Relaxed structures: LuH2Br

In LuH2Br, every Br atom was replaced by Cl or I. Each began in the structure of LuH2Br, and the atoms and the lattice relaxed within its symmetry.

LuH2Br (R-3m), relaxed in LDA (VASP):
{"group": "R-3m", "cell": {"a": 3.576, "c": 29.773}, "sites": [["Br", "6c", 0, 0, 0.2808], ["H", "6c", 0, 0, 0.1866], ["H", "6c", 0, 0, 0.4556], ["Lu", "6c", 0, 0, 0.1157]]}

LuH2Br (R-3m), relaxed in optPBE-vdW (VASP):
{"group": "R-3m", "cell": {"a": 3.679, "c": 31.005}, "sites": [["Br", "6c", 0, 0, 0.2796], ["H", "6c", 0, 0, 0.1856], ["H", "6c", 0, 0, 0.4554], ["Lu", "6c", 0, 0, 0.1165]]}

LuH2Br (R-3m), relaxed in r2SCAN+rVV10 (VASP):
{"group": "R-3m", "cell": {"a": 3.64, "c": 30.424}, "sites": [["Br", "6c", 0, 0, 0.2803], ["H", "6c", 0, 0, 0.186], ["H", "6c", 0, 0, 0.4554], ["Lu", "6c", 0, 0, 0.1161]]}

LuH2Br (R-3m), relaxed in HSE06+D3(BJ) (our DFT code):
{"group": "R-3m", "cell": {"a": 3.615, "c": 29.891}, "sites": [["Br", "6c", 0, 0, 0.2816], ["H", "6c", 0, 0, 0.1864], ["H", "6c", 0, 0, 0.4552], ["Lu", "6c", 0, 0, 0.1155]]}

LuH2Br (R-3m), relaxed in optB88-vdW (CP2K):
{"group": "R-3m", "cell": {"a": 3.648, "c": 30.443}, "sites": [["Br", "6c", 0, 0, 0.2808], ["H", "6c", 0, 0, 0.1859], ["H", "6c", 0, 0, 0.4551], ["Lu", "6c", 0, 0, 0.1161]]}

LuH2Cl (R-3m), relaxed in rVV10 (our DFT code):
{"group": "R-3m", "cell": {"a": 3.617, "c": 28.886}, "sites": [["Cl", "6c", 0, 0, 0.2825], ["H", "6c", 0, 0, 0.1864], ["H", "6c", 0, 0, 0.4525], ["Lu", "6c", 0, 0, 0.1123]]}

LuH2Cl (R-3m), relaxed in optPBE-vdW (VASP):
{"group": "R-3m", "cell": {"a": 3.617, "c": 29.3}, "sites": [["Cl", "6c", 0, 0, 0.2808], ["H", "6c", 0, 0, 0.1861], ["H", "6c", 0, 0, 0.4533], ["Lu", "6c", 0, 0, 0.1131]]}

LuH2Cl (R-3m), relaxed in r2SCAN+rVV10 (VASP):
{"group": "R-3m", "cell": {"a": 3.575, "c": 28.832}, "sites": [["Cl", "6c", 0, 0, 0.2814], ["H", "6c", 0, 0, 0.1865], ["H", "6c", 0, 0, 0.4535], ["Lu", "6c", 0, 0, 0.1129]]}

LuH2Cl (R-3m), relaxed in HSE06+D3(BJ) (our DFT code):
{"group": "R-3m", "cell": {"a": 3.563, "c": 28.427}, "sites": [["Cl", "6c", 0, 0, 0.2823], ["H", "6c", 0, 0, 0.1868], ["H", "6c", 0, 0, 0.4534], ["Lu", "6c", 0, 0, 0.1123]]}

LuH2I (R-3m), relaxed in rVV10 (our DFT code):
{"group": "R-3m", "cell": {"a": 3.794, "c": 32.755}, "sites": [["H", "6c", 0, 0, 0.1853], ["H", "6c", 0, 0, 0.4572], ["I", "6c", 0, 0, 0.2796], ["Lu", "6c", 0, 0, 0.1199]]}

LuH2I (R-3m), relaxed in LDA (VASP):
{"group": "R-3m", "cell": {"a": 3.687, "c": 31.885}, "sites": [["H", "6c", 0, 0, 0.1861], ["H", "6c", 0, 0, 0.4574], ["I", "6c", 0, 0, 0.279], ["Lu", "6c", 0, 0, 0.1199]]}

LuH2I (R-3m), relaxed in optPBE-vdW (VASP):
{"group": "R-3m", "cell": {"a": 3.797, "c": 33.239}, "sites": [["H", "6c", 0, 0, 0.1849], ["H", "6c", 0, 0, 0.4578], ["I", "6c", 0, 0, 0.2778], ["Lu", "6c", 0, 0, 0.1205]]}

LuH2I (R-3m), relaxed in r2SCAN+rVV10 (VASP):
{"group": "R-3m", "cell": {"a": 3.761, "c": 32.763}, "sites": [["H", "6c", 0, 0, 0.1853], ["H", "6c", 0, 0, 0.4579], ["I", "6c", 0, 0, 0.2782], ["Lu", "6c", 0, 0, 0.1203]]}

LuH2I (R-3m), relaxed in HSE06+D3(BJ) (our DFT code):
{"group": "R-3m", "cell": {"a": 3.72, "c": 31.818}, "sites": [["H", "6c", 0, 0, 0.186], ["H", "6c", 0, 0, 0.4571], ["I", "6c", 0, 0, 0.2805], ["Lu", "6c", 0, 0, 0.1193]]}

LuH2Cl (R-3m), held on the lattice of LuH2Br, relaxed in r2SCAN+D3(BJ) (our DFT code):
{"group": "R-3m", "cell": {"a": 3.63, "c": 30.482}, "sites": [["Cl", "6c", 0, 0, 0.2749], ["H", "6c", 0, 0, 0.1852], ["H", "6c", 0, 0, 0.4556], ["Lu", "6c", 0, 0, 0.1157]]}

LuH2Cl (R-3m), held on the lattice of LuH2Br, relaxed in rVV10 (our DFT code):
{"group": "R-3m", "cell": {"a": 3.677, "c": 30.544}, "sites": [["Cl", "6c", 0, 0, 0.2762], ["H", "6c", 0, 0, 0.1852], ["H", "6c", 0, 0, 0.4547], ["Lu", "6c", 0, 0, 0.1151]]}

LuH2Cl (R-3m), held on the lattice of LuH2Br, relaxed in optPBE-vdW (VASP):
{"group": "R-3m", "cell": {"a": 3.679, "c": 31.017}, "sites": [["Cl", "6c", 0, 0, 0.2745], ["H", "6c", 0, 0, 0.185], ["H", "6c", 0, 0, 0.4554], ["Lu", "6c", 0, 0, 0.1159]]}

LuH2Cl (R-3m), held on the lattice of LuH2Br, relaxed in r2SCAN+rVV10 (VASP):
{"group": "R-3m", "cell": {"a": 3.64, "c": 30.426}, "sites": [["Cl", "6c", 0, 0, 0.2751], ["H", "6c", 0, 0, 0.1854], ["H", "6c", 0, 0, 0.4556], ["Lu", "6c", 0, 0, 0.1157]]}

LuH2Cl (R-3m), held on the lattice of LuH2Br, relaxed in HSE06+D3(BJ) (our DFT code):
{"group": "R-3m", "cell": {"a": 3.615, "c": 29.888}, "sites": [["Cl", "6c", 0, 0, 0.277], ["H", "6c", 0, 0, 0.1858], ["H", "6c", 0, 0, 0.4551], ["Lu", "6c", 0, 0, 0.1147]]}
